Relaxed structures from a DFT study of the gas-phase oxidative addition MoCp(CO)(NO) + H2O → MoHCp(OH)(CO)(NO)

They can include metastable forms and fragments. Learned potentials proposed many of the starting structures.

A free molecule (6 C, 7 H, 1 Mo, 1 N and 3 O atoms, singlet), relaxed in ωB97X-D3(BJ):
18
pbc="F F F"
Mo 0.549 0.222 -0.251
C -1.086 0.445 1.424
H -0.989 1.172 2.228
C -1.685 0.683 0.157
H -2.106 1.628 -0.184
C -1.638 -0.537 -0.587
H -2.013 -0.689 -1.597
C -1.019 -1.514 0.235
H -0.763 -2.526 -0.076
C -0.666 -0.92 1.47
H -0.172 -1.414 2.307
C 2.521 0.452 0.338
O 3.597 0.604 0.665
H 0.946 1.485 0.81
N 0.632 1.372 -1.588
O 0.501 2.17 -2.433
O 1.415 -1.415 -1.081
H 1.975 -1.22 -1.838

The reactants' complex (6 C, 7 H, 1 Mo, 1 N and 3 O atoms, singlet), relaxed in ωB97X-D3(BJ):
18
pbc="F F F"
Mo -0.199 -0.506 0.262
C 0.102 1.842 0.403
H -0.443 2.491 1.086
C -0.231 1.572 -0.952
H -1.125 1.927 -1.467
C 0.757 0.729 -1.515
H 0.786 0.369 -2.542
C 1.731 0.452 -0.492
H 2.651 -0.117 -0.619
C 1.32 1.143 0.685
H 1.852 1.151 1.636
C 0.333 -2.257 -0.429
O 0.778 -3.249 -0.823
N -0.237 -1.134 1.917
O -0.156 -1.484 3.042
O -2.397 -0.754 -0.27
H -2.583 -1.692 -0.405
H -2.938 -0.485 0.483
